Relaxed structures: amorphous Ba39Al31Hf30 oxide

A learned potential made each cell by melting and quenching, and DFT then relaxed it at 0 K.

A cell of the glass, with its volume free (Al12Ba16Hf12O58), relaxed in r2SCAN+rVV10:
98
Lattice="11.7079 0 0 0 11.7079 0 0 0 11.7079" pbc="T T T"
O 5.816 8.469 0.335
O 11.188 8.975 0.339
O 2.327 0.292 0.53
Hf 0.434 0.848 0.521
Ba 7.071 11.097 0.512
Ba 6.703 4.226 0.636
O 2.742 9.231 0.741
Hf 4.114 1.653 0.763
O 10.271 11.667 0.78
Ba 0.718 4.497 0.997
O 8.066 6.736 0.983
O 9.39 4.11 1.062
O 10.88 6.579 1.064
O 6.057 1.81 1.274
Hf 1.176 8.14 1.313
O 3.005 3.298 1.637
Al 9.404 5.79 1.651
Hf 6.503 7.629 1.912
O 0.698 1.786 2.315
O 1.74 6.775 2.698
O 3.679 1.091 2.78
O 6.245 5.713 2.805
O 7.408 9.177 2.798
Al 2.33 2.228 2.911
O 0.867 9.229 2.97
Ba 10.01 9.698 3.086
Ba 9.85 2.504 3.285
O 4.968 8.166 3.296
Ba 3.187 10.453 3.278
Ba 3.698 5.238 3.444
O 9.157 5.626 3.455
O 8.818 0.184 4.046
Ba 6.02 1.315 4.007
O 2.474 3.069 4.406
O 7.524 3.322 4.42
Hf 1.316 7.816 4.448
Hf 6.204 9.017 4.513
Hf 7.231 5.243 4.573
O 11.109 7.543 4.755
O 5.363 10.719 4.851
O 11.268 4.11 5.105
O 7.523 7.419 5.179
Hf 10.261 5.757 5.253
O 2.146 0.375 5.406
O 2.752 6.708 5.357
O 11.055 10.671 5.392
Al 9.731 0.112 5.544
O 1.902 9.411 5.472
O 5.39 4.968 5.569
O 10.44 1.687 5.787
Al 2.549 2.034 5.817
Al 1.008 10.882 5.969
O 8.591 5.19 6.219
O 5.405 8.247 6.272
O 4.219 2.202 6.446
Al 11.448 2.938 6.457
Al 4.785 3.819 6.833
Hf 4.094 6.65 6.831
Al 7.017 7.645 6.882
O 8.703 11.514 6.937
O 1.363 2.6 6.977
Ba 8.212 2.57 7.053
O 10.957 6.25 7.092
Ba 3.893 10.159 7.278
Ba 10.627 8.766 7.364
O 3.644 4.87 7.654
O 8.002 8.794 7.734
O 0.976 10.701 7.706
O 6.274 6.424 7.895
O 10.58 3.428 7.951
O 6.014 3.539 8.052
O 3.357 7.812 8.129
Hf 10.036 5.316 8.558
Hf 7.951 10.81 8.644
Al 6.489 4.986 8.931
O 6.065 10.501 8.877
Ba 5.149 1.224 9.113
Ba 1.855 3.656 9.229
O 8.222 4.628 9.243
O 7.775 0.971 9.434
Al 1.142 10.226 9.359
O 9.747 7.131 9.485
O 0.396 8.629 9.531
O 2.832 10.342 9.825
O 11.418 5.211 10.024
Ba 7.432 7.709 10.186
O 9.019 10.135 10.304
O 5.785 5.533 10.428
Ba 9.541 2.579 10.532
Ba 3.795 7.416 10.512
O 0.175 11.22 10.49
O 3.888 2.55 10.734
Hf 11.321 7.194 10.713
O 0.272 2.433 11.181
Al 10.503 10.393 11.223
O 1.514 6.781 11.483
Al 3.197 10.652 11.489
O 4.721 11.486 11.691

A cell of the glass, with its volume free (Al12Ba15Hf12O57), relaxed in r2SCAN+rVV10:
96
Lattice="11.4965 0 0 0 11.4965 0 0 0 11.4965" pbc="T T T"
Ba 7.412 3.748 0.233
O 2.977 0.617 0.282
O 6.141 8.526 0.27
Ba 3.743 9.658 0.263
Ba 7.541 11.074 0.286
O 4.825 3.737 0.415
O 9.129 1.95 0.783
O 9.391 9.364 0.985
O 5.748 1.252 1.135
O 0.052 0.939 1.192
O 9.995 5.518 1.276
Hf 9.151 7.376 1.301
Al 1.806 0.442 1.581
Ba 5.103 6.492 1.629
Ba 1.56 3.633 1.756
O 1.801 10.22 2.058
Al 10.153 1.714 2.175
O 7.557 6.681 2.221
Ba 1.499 7.345 2.348
O 10.75 3.182 2.837
O 2.398 1.426 2.902
Al 10.22 4.844 2.882
Ba 10.809 10.267 2.868
O 3.238 5.153 2.977
O 10.108 7.753 3.113
Ba 4.704 2.688 3.21
O 9.426 0.794 3.457
O 0.18 5.481 3.644
O 3.844 7.801 3.558
Al 7.518 5.938 3.819
O 8.828 4.818 3.954
O 5.891 5.399 4.069
Ba 3.103 10.819 4.525
Hf 3.93 6.045 4.593
Al 9.587 7.96 4.751
O 4.989 0.847 4.889
O 7.908 7.315 4.956
Ba 7.392 0.096 5.156
O 9.771 9.662 5.199
Al 0.451 5.848 5.306
Ba 10.109 2.846 5.58
O 2.105 6.384 5.551
O 3.754 4.341 5.843
O 10.707 7.069 5.808
O 0.349 0.915 6.165
O 5.231 7.048 6.311
Al 6.841 7.718 6.293
O 0.884 9.214 6.501
O 0.417 4.652 6.559
O 7.01 9.41 6.727
Hf 10.672 10.858 6.671
O 7.797 2.813 7.028
O 9.166 0.49 7.103
Ba 4.506 2.086 7.175
Hf 2.405 4.909 7.238
Al 11.24 8.018 7.182
O 4.022 9.525 7.24
O 2.708 0.291 7.577
Al 4.262 7.777 7.593
O 6.484 0.364 7.736
Al 1.206 1.256 7.726
Ba 6.605 4.846 7.669
O 2.003 2.918 7.804
O 7.728 7.233 7.824
O 9.941 9.113 7.797
O 2.838 6.943 8.038
Al 8.243 8.945 7.959
Hf 2.094 9.942 7.958
O 0.374 10.941 8.337
O 4.267 4.567 8.391
Hf 5.653 10.262 8.475
Hf 7.966 1.572 8.562
O 0.165 7.276 8.651
O 5.247 8.188 8.973
O 0.437 1.741 9.258
O 1.797 5.004 9.427
O 7.444 9.549 9.391
Al 1.494 3.18 9.638
O 9.114 3.091 9.65
O 6.332 2.195 9.786
O 2.173 9.115 9.765
O 9.23 0.435 9.893
Hf 1.777 7.078 9.928
Ba 10.385 5.42 9.961
O 4.988 11.218 10.061
Hf 6.774 7.594 10.215
O 3.11 2.9 10.32
Hf 4.052 4.79 10.332
O 6.001 5.714 10.327
Ba 10.842 9.604 10.371
Hf 10.404 1.916 10.661
O 8.654 7.137 10.803
O 0.256 3.481 10.987
Hf 4.63 1.623 11.076
O 3.277 6.483 11.202
O 0.479 7.363 11.406

A cell of the glass, with its volume free (Al14Ba16Hf12O61), relaxed in r2SCAN+rVV10:
103
Lattice="11.8772 0 0 0 11.8772 0 0 0 11.8772" pbc="T T T"
O 2.569 0.326 0.24
O 0.528 9.865 0.26
O 0.008 3.763 0.462
O 6.821 5.721 0.545
Al 8.448 10.235 0.505
O 0.057 7.187 0.57
Hf 1.123 2.171 0.674
O 5.002 3.553 0.929
O 11.496 0.823 0.953
Ba 7.407 1.809 1.026
Ba 9.774 5.23 1.086
O 2.733 8.717 1.053
O 4.177 6.378 1.208
O 5.239 0.406 1.343
O 9.977 10.289 1.415
Hf 2.107 10.6 1.412
Al 5.415 5.168 1.466
O 7.099 10.051 1.632
Hf 11.377 8.681 1.751
Ba 1.556 5.348 2.171
Al 3.714 7.75 2.155
Al 10.943 11.564 2.161
O 1.611 2.512 2.469
O 9.879 7.579 2.582
O 8.393 3.565 2.659
O 0.509 10.629 2.66
Hf 5.577 10.877 2.725
O 5.028 8.749 2.802
O 3.463 10.934 2.862
O 5.799 5.288 3.173
O 0.476 7.993 3.335
Ba 7.449 7.531 3.411
O 11.214 5.289 3.459
O 10.187 0.18 3.622
O 6.282 0.675 3.696
Ba 3.68 1.847 3.826
Ba 10.846 2.754 3.777
O 3.318 7.19 3.794
Al 11.008 6.951 3.871
Hf 7.253 4.044 4.212
O 2.578 4.479 4.48
Al 4.487 8.498 4.592
Hf 4.328 5.471 4.803
O 5.73 10.114 4.782
O 5.331 3.698 5.043
O 8.049 5.537 5.089
Ba 1.184 10.131 5.094
Al 6.997 1.052 5.262
O 5.386 7.176 5.332
Al 9.904 11.645 5.311
O 7.826 2.563 5.443
O 10.643 7.397 5.495
O 8.156 8.745 5.54
O 8.148 11.6 5.571
O 2.952 0.221 5.844
Al 7.202 10.137 5.816
O 3.511 9.268 5.862
O 11.832 3.537 5.957
O 10.543 10.165 5.998
O 10.704 1.067 6.119
Al 9.745 8.642 6.289
Hf 1.751 4.365 6.393
Hf 4.467 11.039 6.448
O 5.756 0.833 6.509
Ba 10.022 5.296 6.726
O 3.734 5.206 6.755
O 0.902 5.781 7.348
O 6.421 10.085 7.345
Hf 11.606 2.103 7.498
Ba 5.612 3.318 7.518
Ba 6.593 7.468 7.577
O 1.704 2.9 7.789
Ba 2.772 7.442 7.881
O 9.295 8.028 7.924
O 4.113 11.031 8.386
O 10.426 3.205 8.64
O 7.761 4.397 8.656
O 0.128 0.729 8.849
Ba 2.526 0.93 9.162
O 4.824 8.369 9.318
Ba 6.685 11.705 9.263
Al 9.248 4.047 9.573
Al 3.93 9.811 9.65
Hf 9.488 7.59 9.849
O 2.216 9.583 9.834
Ba 0.8 4.683 9.949
O 11.335 8.384 9.926
O 10.015 5.628 9.971
O 7.459 6.826 9.956
O 5.115 4.296 10.095
O 2.1 6.697 10.236
Hf 6.918 4.996 10.521
Ba 10.86 11.112 10.477
O 4.863 1.567 10.673
Hf 1.173 8.229 10.96
O 4.716 10.632 11.003
O 8.377 3.645 11.069
O 2.54 3 11.225
Al 4.301 3.185 11.233
O 8.737 8.864 11.263
O 8.3 11.64 11.342
Ba 5.906 8.186 11.618
Al 4.351 0.281 11.771

A cell of the glass, with its volume free (Al12Ba16Hf12O58), relaxed in r2SCAN+rVV10:
98
Lattice="11.6355 0 0 0 11.6355 0 0 0 11.6355" pbc="T T T"
O 8.521 6.999 0.093
Al 1.577 7.659 0.171
Al 9.574 3.582 0.395
O 11.45 7.322 0.43
Hf 7.752 9.046 0.51
O 1.412 9.361 0.511
Ba 5.818 1.288 0.754
O 2.755 6.71 1.026
O 11.068 11.144 0.991
O 10.584 4.818 1.142
O 7.343 10.897 1.379
Ba 2.645 2.603 1.491
O 3.532 0.103 1.638
O 9.614 8.757 1.628
Hf 10.383 1.161 1.746
O 8.8 2.692 1.706
Hf 9.842 6.653 1.666
O 6.806 8.065 2.102
O 5.523 3.642 2.372
O 8.107 5.541 2.536
O 0.344 1.762 2.617
Al 3.071 6.465 2.72
Ba 4.836 9.678 2.669
Ba 1.456 10.712 2.726
Hf 7.472 3.477 2.999
Al 7.652 11.587 2.974
O 9.39 0.165 3.249
O 2.717 4.741 3.154
O 4.798 6.31 3.211
O 7.004 1.535 3.284
O 2.792 8.085 3.41
Hf 6.721 6.696 3.523
O 10.464 6.694 3.667
Ba 11.424 4.067 3.763
Hf 4.465 4.235 4.128
O 6.953 10.439 4.07
Ba 9.335 9.182 4.21
O 8.858 3.483 4.544
O 6.515 4.785 4.656
O 4.487 2.481 5.032
O 1.271 6.615 5.019
O 7.025 7.837 5.111
Al 11.163 6.822 5.332
O 1.589 9.922 5.283
Hf 2.615 8.295 5.391
O 4.426 9.156 5.59
Ba 8.826 1.002 5.752
O 1.218 3.37 5.809
Al 7.78 4.142 5.75
O 3.766 5.166 5.796
Hf 6.467 9.858 6.002
O 10.539 8.161 6.186
O 5.824 0.12 6.259
Al 5.522 1.856 6.293
O 7.012 2.754 6.482
Hf 1.906 5.235 6.464
O 11.184 5.46 6.484
O 8.399 10.238 6.501
Ba 3.227 11.47 6.812
O 11.035 0.992 7.031
O 8.386 5.11 7.016
O 2.528 7.136 7.234
Ba 5.444 6.531 7.347
Ba 11.585 10.134 7.359
Hf 0.497 2.565 7.495
Al 9.988 5.063 7.735
O 4.779 1.938 7.925
O 6.313 9.034 7.887
O 1.772 4.286 8.24
Ba 8.726 8.347 8.287
O 2.23 9.67 8.289
O 10.563 3.505 8.35
O 1.914 1.6 8.521
Al 2.601 8.045 8.775
Ba 6.914 3.602 8.961
O 4.598 4.605 9.212
O 9.849 6.101 9.17
O 4.685 10.896 9.227
Al 5.314 0.873 9.282
Hf 3.258 3.154 9.312
O 4.266 7.963 9.315
O 7.048 6.291 9.438
Al 5.4 9.303 9.374
Ba 9.509 0.576 9.741
O 6.951 1.121 9.824
O 11.428 10.35 9.923
O 1.714 7.324 10.092
Al 8.488 5.949 10.327
Ba 0.379 5.082 10.399
O 4.234 1.705 10.453
Ba 2.275 11.24 10.489
O 9.054 9.651 10.727
O 8.495 4.281 10.897
O 6.166 9.014 10.942
O 2.342 3.63 10.959
Ba 5.023 6.31 11.161
O 10.487 2.152 11.545
Hf 10.942 9.432 11.611

A cell of the glass, with its volume free (Al12Ba15Hf12O57), relaxed in r2SCAN+rVV10:
96
Lattice="11.6465 0 0 0 11.6465 0 0 0 11.6465" pbc="T T T"
O 0.624 2.735 0.061
O 7.257 9.588 0.058
O 1.144 9.585 0.167
Hf 11.201 8.463 0.337
Ba 8.828 0.321 0.52
O 3.789 3.695 0.502
O 6.174 1.365 0.822
Hf 5.65 3.321 0.781
O 8.102 6.828 0.822
Al 0.453 1.169 0.986
Al 2.46 10.39 1.015
Ba 1.563 5.108 1.11
Al 8.126 8.497 1.196
O 1.886 0.354 1.471
O 9.695 9.217 1.651
O 11.609 7.176 1.758
Ba 5.495 10.457 1.91
O 10.945 1.184 2.309
O 6.118 3.859 2.585
O 3.055 9.795 2.581
O 7.305 8.725 2.777
Ba 8.587 5.333 2.852
O 8.375 11.352 3.071
Al 0.137 7.101 3.473
O 0.467 5.363 3.616
Ba 6.346 1.411 3.703
O 8.759 2.719 3.848
Hf 9.236 9.386 3.758
Hf 9.79 0.885 3.924
Ba 1.402 0.007 4.054
O 4.39 7.718 4.144
O 1.404 8.112 4.134
Al 3.005 8.811 4.06
O 10.259 7.633 4.185
Ba 4.916 5.025 4.438
O 10.634 10.595 4.43
O 7.021 6.412 4.462
O 2.588 3.627 4.552
Hf 6.346 8.33 4.637
O 5.529 10.337 4.676
Al 1.263 4.71 4.998
O 11.099 1.314 5.341
O 8.159 9.039 5.393
O 4.427 1.295 5.461
Al 8.293 2.766 5.545
O 2.922 9.936 5.523
O 8.375 0.956 5.681
Al 3.062 2.457 5.787
O 6.583 3.154 5.803
O 1.367 6.07 6.18
O 1.875 1.313 6.308
O 0.448 3.771 6.263
Hf 4.514 10.926 6.312
Ba 0.142 8.572 6.399
O 9.258 3.673 6.638
O 5.96 7.862 6.592
Ba 8.146 6.372 6.772
Hf 0.119 1.973 7.031
O 3.853 3.508 6.986
O 6.602 10.671 7.221
Hf 5.428 2.339 7.344
Ba 3.556 6.994 7.407
Hf 8.323 0.04 7.508
Hf 0.183 5.266 7.671
O 10.487 6.644 7.72
Al 6.109 9.064 7.839
O 4.48 0.687 7.938
O 4.424 9.59 8.022
O 10.06 1.154 8.072
O 7.381 1.661 8.103
Hf 8.902 3.016 8.532
O 10.97 3.63 8.704
O 1.622 8.263 8.724
O 7.731 4.61 8.77
O 1.066 1.507 8.874
O 1.612 5.514 8.983
O 5.065 5.793 9.098
O 7.073 8.406 9.135
O 5.444 2.958 9.293
Ba 2.213 10.588 9.397
O 8.315 10.939 9.422
Al 6.159 4.554 9.564
Ba 2.932 3.47 9.699
Al 1.557 7.021 9.98
Ba 5.691 0.127 10.105
Al 8.143 9.358 10.138
Hf 11.25 1.991 10.153
O 9.297 2.537 10.464
Ba 9.281 5.996 10.452
O 9.619 8.637 10.659
O 0.022 6.861 10.819
O 2.808 6.77 11.161
Ba 5.205 7.195 11.181
O 11.227 0.366 11.278
O 6.557 4.657 11.27
O 3.829 10.484 11.532

A cell of the glass, with its volume free (Al12Ba16Hf12O58), relaxed in r2SCAN+rVV10:
98
Lattice="11.6612 0 0 0 11.6612 0 0 0 11.6612" pbc="T T T"
O 5.773 0.911 0.336
O 8.94 2.517 0.535
Ba 0.624 3.74 0.54
O 6.699 7.892 0.468
O 9.289 8.034 0.517
O 3.237 3.158 0.729
Al 1.325 7.361 0.824
O 1.564 1.197 0.99
Al 3.647 4.798 1.055
Ba 8.384 0.032 1.215
Al 9.06 4.118 1.153
O 2.203 5.801 1.161
O 7.814 5.342 1.419
O 11.412 6.482 1.507
Ba 4.417 7.96 1.526
Hf 1.129 10.904 1.499
O 10.866 10.899 1.453
O 1.503 8.819 1.882
Al 5.577 1.3 2.043
Al 2.665 2.094 2.055
Hf 7.989 7.631 2.073
O 10.221 4.186 2.44
O 6.488 2.808 2.493
O 4.481 4.997 2.556
O 4.003 1.317 2.816
Hf 6.391 4.762 2.786
O 8.05 9.433 2.839
Al 10.668 5.799 2.99
O 6.399 0.128 3.147
O 1.719 3.013 3.19
O 6.416 6.959 3.21
O 9.397 6.945 3.384
O 1.388 11.419 3.387
Ba 11.121 1.68 3.771
Ba 10.79 9.443 3.811
O 3.757 7.381 4.088
O 8.89 0.211 4.331
Ba 2.462 5.252 4.365
Hf 7.209 10.468 4.407
O 11.481 5.585 4.543
Ba 2.834 9.709 4.484
Al 5.4 7.509 4.569
O 6.857 4.671 4.66
O 5.671 9.23 4.82
Ba 7.229 2.132 4.978
Ba 2.867 1.732 5.366
O 9.458 3.514 5.555
O 8.801 9.462 5.648
Al 10.991 4.372 5.706
O 11.155 11.585 5.655
Ba 8.622 6.903 5.979
O 0.704 9.101 5.97
O 0.496 3.116 6.117
O 5.868 6.754 6.079
O 4.658 3.971 6.203
Al 6.066 5.018 6.196
Hf 9.254 11.328 6.35
O 7.11 11.433 6.295
O 2.59 11.226 6.507
O 2.066 4.977 7.111
Hf 0.761 10.805 7.074
O 7.388 4.683 7.315
O 10.51 5.134 7.262
O 9.147 1.565 7.413
Hf 9.092 3.635 7.635
Al 3.599 4.236 7.579
Ba 5.194 9.048 7.562
Ba 0.603 7.192 7.682
O 2.912 2.689 8.121
Hf 0.996 3.349 8.104
O 10.353 11.018 8.068
O 0.615 1.215 8.268
Al 10.523 1.136 8.601
O 2.991 7.587 8.733
O 1.029 9.635 8.729
O 4.402 5.125 8.82
O 10.683 3.095 9.04
O 6.604 7.802 9.119
O 8.088 3.181 9.454
O 4.134 10.4 9.514
Ba 6.981 0.698 9.581
O 9.378 7.376 9.679
O 1.547 4.7 9.786
Hf 2.598 9.285 9.922
Ba 6.639 5.285 9.997
Hf 3.067 6.04 10.028
O 9.804 1.031 10.221
Ba 3.25 1.072 10.515
Al 9.464 2.791 10.496
Hf 7.774 8.419 10.521
Ba 10.783 10.137 10.46
O 8.031 10.323 10.499
O 0.415 7.5 10.856
Hf 10.369 6.656 11.248
O 1.798 10.566 11.248
O 9.872 4.654 11.251
O 2.836 7.791 11.314
O 4.505 5.6 11.433
